Relaxed structures from a DFT study of Al on Si's site at the C core of the Lomer edge dislocation in SiC (F-43m)

They can include metastable forms and reference structures, such as a clean host or a free molecule. Learned potentials proposed many of the starting structures, and made any amorphous part.

The defect in the dipole's cell (AlC280Si279, charge -1), relaxed in r2SCAN:
560
Lattice="15.3561 -15.482 -1.5404 15.3562 15.482 1.5401 0 0 12.3218" pbc="T T T"
C 23.544 -3.751 -0.061
Si 15.319 -13.817 0
C 16.974 -12.723 0
C 13.923 -12.647 0
Si 15.75 -9.396 0
Si 18.831 -9.441 0
Si 12.738 -9.321 0
Si 9.729 -9.211 0
C 20.432 -8.355 0
C 14.277 -8.265 0
C 17.315 -8.304 0
C 8.187 -8.197 0
C 11.27 -8.209 0
Si 6.649 -5.164 0
Si 9.726 -5.164 0
Si 12.734 -5.073 0
Si 15.733 -4.988 0
Si 18.827 -4.945 0.001
Si 21.985 -4.877 -0.009
Si 25.102 -4.877 -0.009
C 8.187 -4.179 0
C 5.179 -4.061 0
C 11.196 -4.06 0
C 14.162 -3.907 0
C 17.212 -3.86 0
C 20.339 -3.79 0.002
C 26.749 -3.79 0.001
Si 7.038 -1.041 0
Si 9.336 -1.041 0.001
Si 4.18 -0.677 0
Si 12.194 -0.677 0
Si 1.13 -0.581 0
Si 15.245 -0.581 0
Si 18.348 -0.511 0.001
Si 28.74 -0.511 0.001
Si 21.527 -0.362 0.011
Si 25.562 -0.361 0.011
C 15.077 -14.901 1.541
Si 14.078 -11.562 1.541
Si 17.127 -11.63 1.54
C 18.762 -10.561 1.54
C 15.668 -10.487 1.541
C 12.678 -10.374 1.54
Si 8.188 -7.186 1.54
Si 11.273 -7.189 1.54
Si 14.288 -7.196 1.54
Si 17.329 -7.19 1.54
Si 20.442 -7.199 1.54
Si 23.544 -7.203 1.54
C 6.641 -6.178 1.54
C 9.734 -6.178 1.54
C 12.777 -6.12 1.54
C 15.787 -6.083 1.54
C 18.868 -6.075 1.54
C 21.99 -6.038 1.54
Si 8.187 -3.177 1.54
Si 5.252 -3.018 1.54
Si 11.123 -3.018 1.54
Si 14.036 -2.822 1.54
Si 17.087 -2.756 1.54
Si 20.246 -2.648 1.54
Si 26.842 -2.648 1.54
Al 23.544 -2.503 1.54
C 6.772 -2.051 1.54
C 9.602 -2.051 1.541
C 3.935 -1.759 1.54
C 12.44 -1.759 1.54
C 15.453 -1.669 1.54
C 18.534 -1.607 1.54
C 28.553 -1.607 1.54
C 21.674 -1.428 1.54
C 25.413 -1.428 1.54
Si 6.238 1.436 1.54
Si 10.137 1.436 1.54
Si 3.052 1.599 1.54
Si 13.323 1.599 1.54
Si 16.412 1.665 1.54
Si 19.431 1.762 1.54
Si 27.657 1.762 1.54
Si 22.255 2.08 1.54
Si 24.833 2.08 1.54
C 8.188 2.408 1.54
C 4.783 2.655 1.54
C 11.592 2.655 1.54
C 14.757 2.759 1.54
C 17.808 2.835 1.54
C 20.7 3.047 1.54
C 26.388 3.048 1.54
C 23.544 3.321 1.54
Si 6.623 5.947 1.54
Si 9.752 5.947 1.54
Si 12.9 6.041 1.541
Si 15.981 6.086 1.54
Si 18.993 6.161 1.54
Si 22.002 6.271 1.54
C 8.188 7.107 1.54
C 11.299 7.127 1.54
C 14.416 7.178 1.54
C 17.454 7.217 1.54
C 20.461 7.273 1.54
Si 18.997 10.408 1.54
Si 12.904 10.537 1.541
Si 15.998 10.493 1.54
C 14.519 11.622 1.541
C 17.569 11.575 1.54
Si 15.318 -13.818 3.081
C 16.973 -12.723 3.081
C 13.922 -12.647 3.083
Si 15.75 -9.395 3.081
Si 18.831 -9.441 3.08
Si 12.738 -9.321 3.081
Si 9.729 -9.211 3.081
C 20.432 -8.355 3.081
C 14.277 -8.265 3.081
C 17.315 -8.304 3.08
C 8.187 -8.197 3.081
C 11.27 -8.209 3.081
Si 6.649 -5.164 3.08
Si 9.726 -5.164 3.081
Si 12.734 -5.073 3.081
Si 15.733 -4.988 3.08
Si 18.828 -4.944 3.079
Si 21.986 -4.877 3.089
Si 25.102 -4.878 3.089
C 8.187 -4.179 3.08
C 5.179 -4.061 3.08
C 11.196 -4.06 3.081
C 14.162 -3.907 3.08
C 17.212 -3.86 3.08
C 20.338 -3.79 3.079
C 23.544 -3.751 3.141
C 26.749 -3.79 3.079
Si 7.038 -1.041 3.08
Si 9.336 -1.041 3.081
Si 4.18 -0.677 3.08
Si 12.195 -0.677 3.08
Si 1.13 -0.581 3.08
Si 15.245 -0.581 3.08
Si 18.348 -0.511 3.079
Si 28.74 -0.511 3.079
Si 21.527 -0.362 3.069
Si 25.561 -0.361 3.07
C 5.901 0.376 3.08
C 10.474 0.376 3.081
C 2.804 0.516 3.081
C 13.57 0.516 3.081
C 16.654 0.581 3.081
C 19.742 0.688 3.087
C 27.345 0.688 3.087
C 22.721 1.066 3.081
C 24.366 1.067 3.081
Si 8.188 3.578 3.081
Si 4.91 3.762 3.081
Si 11.465 3.762 3.081
Si 14.604 3.852 3.081
Si 17.654 3.92 3.081
Si 20.609 4.097 3.08
Si 26.479 4.097 3.08
Si 23.544 4.283 3.08
C 6.597 4.782 3.081
C 9.778 4.782 3.081
C 12.969 4.921 3.081
C 16.064 4.994 3.081
C 19.053 5.107 3.081
C 22.013 5.268 3.081
C 25.074 5.268 3.081
Si 11.289 8.283 3.081
Si 14.402 8.291 3.081
Si 17.443 8.285 3.081
Si 20.459 8.293 3.08
C 9.742 9.444 3.081
C 12.863 9.407 3.08
C 15.944 9.399 3.081
C 18.954 9.362 3.08
Si 14.644 12.726 3.081
Si 17.695 12.66 3.081
C 16.278 13.813 3.08
C 15.07 -14.904 4.621
Si 14.077 -11.562 4.622
Si 17.126 -11.63 4.621
C 18.761 -10.561 4.621
C 15.667 -10.488 4.621
C 12.678 -10.374 4.621
Si 8.188 -7.186 4.621
Si 11.272 -7.189 4.621
Si 14.288 -7.196 4.621
Si 17.328 -7.191 4.62
Si 20.437 -7.206 4.623
Si 23.544 -7.209 4.623
C 6.641 -6.178 4.621
C 9.734 -6.178 4.621
C 12.777 -6.119 4.621
C 15.787 -6.083 4.621
C 18.867 -6.076 4.621
C 21.981 -6.05 4.627
Si 8.187 -3.176 4.621
Si 5.251 -3.018 4.621
Si 11.124 -3.018 4.621
Si 14.04 -2.822 4.62
Si 17.097 -2.758 4.619
Si 20.259 -2.667 4.616
Si 26.828 -2.667 4.616
Si 23.544 -2.567 4.612
C 6.772 -2.051 4.62
C 9.603 -2.051 4.621
C 3.932 -1.759 4.621
C 12.443 -1.759 4.621
C 15.461 -1.669 4.62
C 18.555 -1.609 4.62
C 28.532 -1.609 4.62
C 21.765 -1.48 4.617
C 25.322 -1.48 4.616
Si 6.238 1.436 4.621
Si 10.137 1.435 4.621
Si 3.051 1.599 4.621
Si 13.324 1.599 4.621
Si 16.414 1.664 4.621
Si 19.431 1.762 4.621
Si 27.656 1.762 4.621
Si 22.255 2.08 4.618
Si 24.833 2.081 4.618
C 8.188 2.408 4.621
C 4.783 2.655 4.621
C 11.592 2.655 4.621
C 14.758 2.759 4.621
C 17.809 2.835 4.623
C 20.7 3.048 4.622
C 26.388 3.048 4.621
C 23.544 3.32 4.621
Si 6.623 5.947 4.621
Si 9.752 5.947 4.621
Si 12.9 6.041 4.621
Si 15.981 6.086 4.621
Si 18.993 6.161 4.621
Si 22.002 6.271 4.621
C 8.188 7.107 4.621
C 11.299 7.127 4.621
C 14.416 7.178 4.621
C 17.454 7.217 4.621
C 20.461 7.273 4.621
Si 18.996 10.409 4.621
Si 12.904 10.537 4.62
Si 15.998 10.493 4.621
C 14.519 11.622 4.62
C 17.569 11.575 4.621
Si 15.315 -13.819 6.161
C 13.918 -12.65 6.161
C 16.971 -12.724 6.161
Si 15.75 -9.396 6.161
Si 18.829 -9.443 6.162
Si 12.738 -9.32 6.161
Si 9.729 -9.21 6.161
C 20.43 -8.359 6.162
C 14.277 -8.265 6.161
C 17.314 -8.304 6.161
C 8.187 -8.196 6.161
C 11.27 -8.208 6.161
Si 6.649 -5.164 6.161
Si 9.726 -5.163 6.161
Si 12.735 -5.073 6.161
Si 15.733 -4.988 6.161
Si 18.824 -4.948 6.16
Si 21.969 -4.884 6.16
Si 25.119 -4.884 6.16
C 8.187 -4.179 6.161
C 5.179 -4.061 6.161
C 11.196 -4.06 6.161
C 14.163 -3.907 6.161
C 17.214 -3.86 6.161
C 20.339 -3.792 6.16
C 26.748 -3.792 6.16
C 23.544 -3.696 6.173
Si 7.038 -1.041 6.16
Si 9.337 -1.041 6.161
Si 4.178 -0.677 6.161
Si 12.196 -0.677 6.161
Si 1.126 -0.582 6.161
Si 15.249 -0.582 6.161
Si 18.356 -0.515 6.16
Si 28.732 -0.516 6.16
Si 21.553 -0.371 6.156
Si 25.535 -0.371 6.156
C 5.9 0.376 6.161
C 10.475 0.376 6.161
C 2.801 0.515 6.161
C 13.573 0.515 6.161
C 16.661 0.578 6.161
C 19.757 0.676 6.161
C 27.33 0.676 6.161
C 22.725 1.067 6.16
C 24.363 1.067 6.16
Si 8.188 3.578 6.161
Si 4.909 3.762 6.161
Si 11.466 3.762 6.161
Si 14.605 3.851 6.161
Si 17.655 3.919 6.162
Si 20.609 4.097 6.161
Si 26.478 4.098 6.161
Si 23.544 4.283 6.161
C 6.597 4.781 6.161
C 9.778 4.781 6.161
C 12.97 4.921 6.161
C 16.064 4.994 6.162
C 19.054 5.107 6.161
C 22.014 5.268 6.161
C 25.074 5.268 6.161
Si 11.294 8.276 6.164
Si 14.403 8.291 6.161
Si 17.443 8.285 6.161
Si 20.459 8.293 6.161
C 9.75 9.432 6.167
C 12.864 9.406 6.161
C 15.944 9.399 6.161
C 18.954 9.362 6.161
Si 14.634 12.724 6.16
Si 17.691 12.66 6.161
C 16.27 13.813 6.16
C 15.07 -14.904 7.701
Si 14.076 -11.563 7.7
Si 17.125 -11.631 7.701
C 18.76 -10.563 7.701
C 15.667 -10.488 7.7
C 12.678 -10.374 7.701
Si 8.188 -7.185 7.701
Si 11.273 -7.189 7.701
Si 14.288 -7.196 7.701
Si 17.327 -7.192 7.701
Si 20.436 -7.206 7.701
Si 23.544 -7.21 7.701
C 6.641 -6.178 7.701
C 9.734 -6.178 7.701
C 12.777 -6.119 7.701
C 15.787 -6.082 7.701
C 18.867 -6.076 7.701
C 21.987 -6.041 7.701
Si 8.187 -3.176 7.701
Si 5.25 -3.018 7.701
Si 11.124 -3.018 7.701
Si 14.041 -2.822 7.701
Si 17.098 -2.758 7.701
Si 20.26 -2.669 7.701
Si 26.828 -2.669 7.701
Si 23.544 -2.545 7.701
C 6.771 -2.051 7.701
C 9.603 -2.051 7.702
C 3.931 -1.759 7.701
C 12.444 -1.759 7.701
C 15.463 -1.67 7.701
C 18.558 -1.611 7.701
C 28.529 -1.611 7.701
C 21.771 -1.481 7.701
C 25.317 -1.481 7.701
Si 6.237 1.435 7.701
Si 10.138 1.435 7.701
Si 3.049 1.598 7.701
Si 13.326 1.598 7.701
Si 16.416 1.663 7.701
Si 19.438 1.757 7.701
Si 27.65 1.757 7.701
Si 22.255 2.08 7.701
Si 24.833 2.081 7.701
C 8.187 2.407 7.701
C 4.782 2.654 7.701
C 11.593 2.654 7.701
C 14.76 2.758 7.701
C 17.813 2.832 7.701
C 20.701 3.047 7.701
C 26.387 3.047 7.701
C 23.544 3.319 7.701
Si 6.622 5.944 7.702
Si 9.753 5.944 7.702
Si 12.902 6.038 7.702
Si 15.981 6.086 7.701
Si 18.993 6.161 7.701
Si 22.003 6.272 7.701
C 8.188 7.104 7.703
C 11.301 7.123 7.703
C 14.417 7.177 7.701
C 17.455 7.217 7.701
C 20.461 7.273 7.701
Si 18.996 10.409 7.701
Si 12.907 10.534 7.7
Si 15.998 10.493 7.701
C 14.517 11.622 7.701
C 17.568 11.575 7.701
Si 15.318 -13.818 9.241
C 16.973 -12.723 9.241
C 13.922 -12.647 9.239
Si 15.75 -9.396 9.241
Si 18.829 -9.443 9.24
Si 12.738 -9.321 9.241
Si 9.729 -9.211 9.241
C 20.43 -8.359 9.24
C 14.277 -8.265 9.241
C 17.314 -8.305 9.241
C 8.187 -8.197 9.241
C 11.27 -8.209 9.241
Si 6.649 -5.164 9.241
Si 9.726 -5.164 9.242
Si 12.735 -5.073 9.242
Si 15.733 -4.989 9.242
Si 18.824 -4.948 9.242
Si 21.969 -4.884 9.242
Si 25.119 -4.884 9.242
C 8.187 -4.179 9.241
C 5.179 -4.061 9.241
C 11.196 -4.06 9.242
C 14.163 -3.907 9.241
C 17.214 -3.86 9.242
C 20.339 -3.792 9.242
C 26.748 -3.792 9.242
C 23.544 -3.695 9.229
Si 7.038 -1.041 9.241
Si 9.337 -1.041 9.242
Si 4.178 -0.678 9.242
Si 12.197 -0.677 9.242
Si 1.126 -0.582 9.242
Si 15.249 -0.582 9.242
Si 18.356 -0.516 9.243
Si 28.732 -0.516 9.242
Si 21.553 -0.371 9.246
Si 25.535 -0.371 9.246
C 5.9 0.376 9.241
C 10.475 0.376 9.242
C 2.801 0.515 9.242
C 13.573 0.515 9.241
C 16.661 0.578 9.241
C 19.757 0.676 9.241
C 27.33 0.676 9.241
C 22.725 1.067 9.242
C 24.363 1.067 9.242
Si 8.188 3.576 9.241
Si 4.909 3.76 9.241
Si 11.467 3.76 9.241
Si 14.606 3.85 9.241
Si 17.655 3.919 9.241
Si 20.609 4.097 9.241
Si 26.478 4.097 9.241
Si 23.544 4.283 9.241
C 6.596 4.779 9.241
C 9.779 4.779 9.241
C 12.971 4.919 9.241
C 16.065 4.994 9.241
C 19.054 5.107 9.241
C 22.014 5.268 9.241
C 25.074 5.268 9.241
Si 11.295 8.276 9.241
Si 14.404 8.29 9.241
Si 17.443 8.285 9.241
Si 20.459 8.293 9.241
C 9.744 9.441 9.241
C 12.864 9.406 9.241
C 15.944 9.399 9.241
C 18.954 9.363 9.241
Si 14.633 12.724 9.241
Si 17.69 12.66 9.241
C 16.268 13.812 9.241
C 15.077 -14.901 10.781
Si 14.077 -11.562 10.781
Si 17.127 -11.63 10.782
C 18.762 -10.561 10.782
C 15.667 -10.488 10.781
C 12.678 -10.375 10.781
Si 8.188 -7.186 10.782
Si 11.272 -7.189 10.782
Si 14.288 -7.197 10.782
Si 17.328 -7.191 10.782
Si 20.437 -7.206 10.779
Si 23.544 -7.209 10.779
C 6.641 -6.178 10.782
C 9.734 -6.178 10.782
C 12.777 -6.12 10.782
C 15.787 -6.083 10.781
C 18.867 -6.076 10.782
C 21.981 -6.05 10.775
Si 8.187 -3.176 10.782
Si 5.251 -3.018 10.782
Si 11.124 -3.018 10.782
Si 14.04 -2.822 10.782
Si 17.097 -2.758 10.783
Si 20.259 -2.667 10.786
Si 26.828 -2.667 10.786
Si 23.544 -2.568 10.791
C 6.772 -2.051 10.781
C 9.603 -2.051 10.782
C 3.932 -1.759 10.782
C 12.443 -1.759 10.782
C 15.461 -1.669 10.782
C 18.555 -1.609 10.782
C 28.533 -1.609 10.782
C 21.765 -1.48 10.785
C 25.323 -1.48 10.785
Si 6.238 1.435 10.782
Si 10.138 1.435 10.782
Si 3.051 1.599 10.782
Si 13.324 1.599 10.782
Si 16.414 1.664 10.782
Si 19.431 1.762 10.781
Si 27.656 1.762 10.781
Si 22.255 2.08 10.784
Si 24.833 2.08 10.784
C 8.188 2.407 10.782
C 4.782 2.654 10.782
C 11.592 2.654 10.782
C 14.758 2.758 10.782
C 17.809 2.835 10.779
C 20.7 3.048 10.781
C 26.388 3.048 10.78
C 23.544 3.32 10.781
Si 6.622 5.944 10.781
Si 9.753 5.944 10.781
Si 12.902 6.038 10.781
Si 15.982 6.086 10.781
Si 18.993 6.161 10.781
Si 22.002 6.271 10.781
C 8.188 7.104 10.78
C 11.301 7.123 10.78
C 14.417 7.177 10.782
C 17.455 7.217 10.781
C 20.461 7.273 10.781
Si 18.996 10.409 10.782
Si 12.907 10.534 10.783
Si 15.998 10.493 10.782
C 14.517 11.622 10.782
C 17.568 11.575 10.782
C 5.901 0.376 12.322
C 10.474 0.376 12.322
C 2.805 0.516 12.322
C 13.57 0.516 12.322
C 16.654 0.581 12.322
C 19.742 0.688 12.315
C 27.346 0.688 12.315
C 22.721 1.066 12.321
C 24.367 1.066 12.321
Si 8.188 3.578 12.322
Si 4.91 3.762 12.322
Si 11.465 3.762 12.322
Si 14.605 3.852 12.322
Si 17.654 3.919 12.321
Si 20.609 4.097 12.322
Si 26.479 4.097 12.322
Si 23.544 4.283 12.322
C 6.597 4.781 12.322
C 9.778 4.781 12.322
C 12.969 4.921 12.322
C 16.064 4.994 12.322
C 19.053 5.107 12.322
C 22.013 5.268 12.321
C 25.074 5.268 12.321
Si 11.294 8.276 12.319
Si 14.403 8.29 12.322
Si 17.443 8.285 12.322
Si 20.459 8.293 12.322
C 9.75 9.432 12.316
C 12.864 9.406 12.322
C 15.944 9.399 12.322
C 18.954 9.362 12.322
Si 14.634 12.724 12.323
Si 17.691 12.66 12.322
C 16.27 13.813 12.322
